Relaxed structures from a DFT study of gaseous Y(SiH3)3; name: tris(silyl)yttrium

They can include metastable forms and fragments. An ion may have rearranged or come apart. Learned potentials proposed many of the starting structures.

The neutral form of Y(SiH3)3 (9 H, 3 Si and 1 Y atoms, singlet), relaxed in ωB97X-D3(BJ):
13
pbc="F F F"
Y -0.125 -0.227 0.368
Si -1.644 -1.648 -1.592
H -0.843 -2.615 -2.409
H -2.312 -0.742 -2.582
H -2.759 -2.463 -1.006
Si -1.058 2.356 1.157
H -0.606 3.425 0.208
H -0.575 2.804 2.503
H -2.55 2.487 1.209
Si 2.678 -0.754 0.521
H 3.329 -0.792 -0.829
H 3.005 -2.081 1.14
H 3.459 0.25 1.313

The cation of Y(SiH3)3 (9 H, 3 Si and 1 Y atoms, charge +1, doublet), relaxed in ωB97X-D3(BJ):
13
pbc="F F F"
Y -0.766 -1.124 1.528
Si -1.239 -1.321 -1.217
H -0.241 -2.265 -1.805
H -1.094 -0.023 -1.937
H -2.597 -1.857 -1.533
Si -0.037 1.677 0.75
H -0.729 2.158 -0.456
H 0.334 2.732 1.718
H -1.177 0.965 1.571
Si 1.621 0.117 0.339
H 1.67 -0.316 -1.069
H 1.317 -1.189 1.184
H 2.938 0.446 0.926

The anion of Y(SiH3)3 (9 H, 3 Si and 1 Y atoms, charge -1, doublet), relaxed in ωB97X-D3(BJ):
13
pbc="F F F"
Y -0.216 -0.444 0.722
Si -1.651 -1.727 -1.51
H -1.333 -3.182 -1.767
H -1.443 -1.117 -2.877
H -3.159 -1.752 -1.407
Si -1.107 2.328 1.186
H -0.833 3.315 0.075
H -0.512 3.034 2.383
H -2.588 2.521 1.416
Si 2.712 -0.7 0.485
H 3.351 -0.01 -0.697
H 3.25 -2.106 0.354
H 3.528 -0.161 1.638

The neutral form of Y(SiH3)2 (6 H, 2 Si and 1 Y atoms, doublet), relaxed in ωB97X-D3(BJ):
9
pbc="F F F"
Y -1.215 0.695 -0.232
Si 1.239 1.973 -0.784
H 1.367 2.412 -2.213
H 2.46 1.149 -0.523
H 1.443 3.229 0.01
Si -1.296 -1.941 0.774
H -2.017 -2.049 2.084
H -2.021 -2.895 -0.129
H 0.038 -2.574 1.013

The cation of Y(SiH3)2 (6 H, 2 Si and 1 Y atoms, charge +1, singlet), relaxed in ωB97X-D3(BJ):
9
pbc="F F F"
Y -1.629 0.94 -0.306
Si 1.01 1.691 -0.432
H 1.572 1.078 -1.666
H 1.666 1.081 0.756
H 1.245 3.158 -0.448
Si -1.077 -1.651 0.418
H -0.646 -1.616 1.842
H -2.21 -2.599 0.262
H 0.07 -2.081 -0.426

The anion of Y(SiH3)2 (6 H, 2 Si and 1 Y atoms, charge -1, singlet), relaxed in ωB97X-D3(BJ):
9
pbc="F F F"
Y -0.362 0.16 1.082
Si -1.593 -2.131 -0.178
H -3.104 -2.169 -0.123
H -1.24 -3.483 0.401
H -1.347 -2.368 -1.65
Si 1.571 2.14 0.247
H 2.602 2.509 1.29
H 2.451 1.842 -0.945
H 1.023 3.5 -0.124
